Relaxed structures: I4/mcm Ta2Ni(110) on Fddd TiSi2(010)

1 cell of Ta2Ni(110) on 1 of TiSi2(010), with [001] along [100]; the film is strained by −1.1% and −2.4% in the plane and +2.1% along its normal. The learned potential PET-MAD placed the film on the substrate, for up to three pairs of terminations. DFT then relaxed up to 6 Å on each side of the interface, with the rest of the substrate held and the rest of the film rigid, and the same atoms of each slab alone.

The interface (6 Ni, 12 Si, 12 Ta and 6 Ti atoms), relaxed in r2SCAN+rVV10:
36
Lattice="4.7772 0 0 2.3886 4.2541 0 0 0 38.4" pbc="T T F"
Si 3.573 2.115 7.282
Ti 2.394 4.252 7.816
Si 5.971 2.13 8.558
Si 2.391 0 8.962
Ti 3.581 2.128 9.89
Si 4.777 0.001 10.572
Si 5.968 2.126 11.13
Ti 2.389 0.001 11.863
Si 3.583 2.127 12.587
Si 0 0 13.209
Ti 5.97 2.13 13.984
Si 4.765 4.247 14.579
Si 3.586 2.12 15.269
Ti 0.018 0.001 16.069
Si 5.963 2.141 16.818
Si 2.442 0.018 17.004
Ti 3.516 2.164 18.066
Si 0.896 0.503 18.701
Ta 5.82 3.483 19.311
Ni 2.225 1.395 20.304
Ni 4.579 1.428 20.363
Ta 3.401 3.511 21.125
Ta 3.405 0.637 22.53
Ta 5.8 2.168 22.528
Ta 3.404 3.54 23.924
Ni 2.21 1.41 24.754
Ni 4.599 1.41 24.754
Ta 5.794 3.537 25.583
Ta 1.016 0.641 26.939
Ta 3.406 2.183 26.941
Ta 5.793 3.537 28.383
Ni 2.212 1.409 29.127
Ni 4.601 1.41 29.127
Ta 3.406 3.539 30.182
Ta 3.405 0.598 31.215
Ta 5.796 2.225 31.218

The strained slab of I4/mcm Ta2Ni(110) alone (6 Ni and 12 Ta atoms), relaxed in r2SCAN+rVV10:
18
Lattice="4.7772 0 0 2.3886 4.2541 0 0 0 25.6" pbc="T T F"
Ta 5.801 3.537 7.038
Ni 2.218 1.409 7.553
Ni 4.606 1.409 7.55
Ta 3.412 3.536 8.464
Ta 3.417 0.638 9.799
Ta 5.796 2.18 9.799
Ta 3.412 3.536 11.225
Ni 2.218 1.409 12.032
Ni 4.606 1.409 12.032
Ta 5.801 3.536 12.861
Ta 1.023 0.64 14.217
Ta 3.413 2.182 14.219
Ta 5.8 3.536 15.661
Ni 2.219 1.408 16.405
Ni 4.608 1.41 16.405
Ta 3.413 3.538 17.46
Ta 3.413 0.597 18.493
Ta 5.803 2.224 18.496

The interface (6 Ni, 12 Si, 12 Ta and 6 Ti atoms), relaxed in r2SCAN+rVV10:
36
Lattice="4.7772 0 0 2.3886 4.2541 0 0 0 38.4" pbc="T T F"
Si 3.573 2.115 6.936
Ti 2.394 4.252 7.47
Si 5.971 2.13 8.212
Si 2.391 0 8.615
Ti 3.581 2.128 9.543
Si 4.777 0.001 10.226
Si 5.968 2.126 10.783
Ti 2.389 0.001 11.517
Si 3.583 2.127 12.241
Si 0 0 12.862
Ti 1.194 2.127 13.598
Si 2.388 0 14.276
Si 3.582 2.127 14.923
Ti 4.776 0 15.662
Si 1.194 2.126 16.389
Si 4.776 4.253 16.938
Ti 3.582 2.126 17.637
Si 1.194 2.125 19.089
Ni 2.388 4.252 19.105
Ni 4.776 4.252 19.216
Ta 3.582 2.125 20.287
Ta 1.181 0.737 21.521
Ta 5.983 3.512 21.521
Ta 3.582 2.124 22.956
Ni 2.388 4.251 23.767
Ni 4.776 4.251 23.757
Ta 1.193 2.124 24.584
Ta 3.582 0.761 25.981
Ta 3.582 3.487 25.981
Ta 1.194 2.124 27.34
Ni 4.778 4.249 28.206
Ni 2.39 4.251 28.205
Ta 3.581 2.123 28.985
Ta 1.196 0.738 30.415
Ta 5.972 3.504 30.413
Ta 3.584 2.122 31.563

The strained slab of I4/mcm Ta2Ni(110) alone (6 Ni and 12 Ta atoms), relaxed in r2SCAN+rVV10:
18
Lattice="4.7772 0 0 2.3886 4.2541 0 0 0 25.6" pbc="T T F"
Ni 2.383 4.242 6.724
Ni 4.771 4.242 6.731
Ta 3.579 2.115 7.539
Ta 1.188 0.749 8.867
Ta 5.969 3.482 8.868
Ta 3.579 2.115 10.247
Ni 2.385 4.242 11.07
Ni 4.773 4.242 11.067
Ta 1.19 2.115 11.884
Ta 3.579 0.752 13.282
Ta 3.579 3.478 13.282
Ta 1.191 2.115 14.641
Ni 2.387 4.242 15.506
Ni 4.775 4.24 15.507
Ta 3.578 2.114 16.286
Ta 1.193 0.729 17.715
Ta 5.969 3.494 17.714
Ta 3.581 2.113 18.864

The interface (6 Ni, 12 Si, 12 Ta and 6 Ti atoms), relaxed in r2SCAN+rVV10:
36
Lattice="4.7772 0 0 2.3886 4.2541 0 0 0 38.4" pbc="T T F"
Si 3.573 2.115 7.148
Ti 2.394 4.252 7.682
Si 5.971 2.13 8.424
Si 2.391 0 8.828
Ti 3.581 2.128 9.756
Si 4.777 0.001 10.438
Si 5.968 2.126 10.996
Ti 2.389 0.001 11.729
Si 3.583 2.127 12.453
Si 0 0 13.075
Ti 5.971 2.134 13.815
Si 2.384 0 14.502
Si 3.582 2.126 15.106
Ti 4.774 0.005 15.85
Si 5.95 2.116 16.614
Si 2.478 0.013 17.241
Ti 3.525 2.217 17.823
Si 0.142 0.164 18.507
Ta 2.706 0.625 19.947
Ta 5.255 2.235 19.98
Ta 2.792 3.541 21.092
Ni 1.595 1.432 22.101
Ni 3.99 1.445 22.069
Ta 5.186 3.583 22.848
Ta 0.411 0.682 24.292
Ta 2.788 2.222 24.285
Ta 5.185 3.574 25.67
Ni 1.602 1.447 26.498
Ni 3.99 1.447 26.498
Ta 2.797 3.575 27.302
Ta 2.793 0.683 28.684
Ta 5.184 2.214 28.685
Ta 2.795 3.575 30.019
Ni 1.6 1.449 30.937
Ni 3.989 1.448 30.937
Ta 5.183 3.577 31.422

The strained slab of I4/mcm Ta2Ni(110) alone (6 Ni and 12 Ta atoms), relaxed in r2SCAN+rVV10:
18
Lattice="4.7772 0 0 2.3886 4.2541 0 0 0 25.6" pbc="T T F"
Ta 2.838 0.669 7.046
Ta 5.215 2.251 7.046
Ta 2.832 3.587 8.105
Ni 1.637 1.46 9.158
Ni 4.026 1.46 9.161
Ta 5.22 3.587 9.911
Ta 0.448 0.69 11.353
Ta 2.827 2.23 11.353
Ta 5.221 3.587 12.742
Ni 1.637 1.46 13.571
Ni 4.026 1.46 13.571
Ta 2.832 3.587 14.374
Ta 2.829 0.696 15.756
Ta 5.219 2.227 15.758
Ta 2.831 3.588 17.092
Ni 1.636 1.462 18.01
Ni 4.024 1.461 18.009
Ta 5.219 3.59 18.495
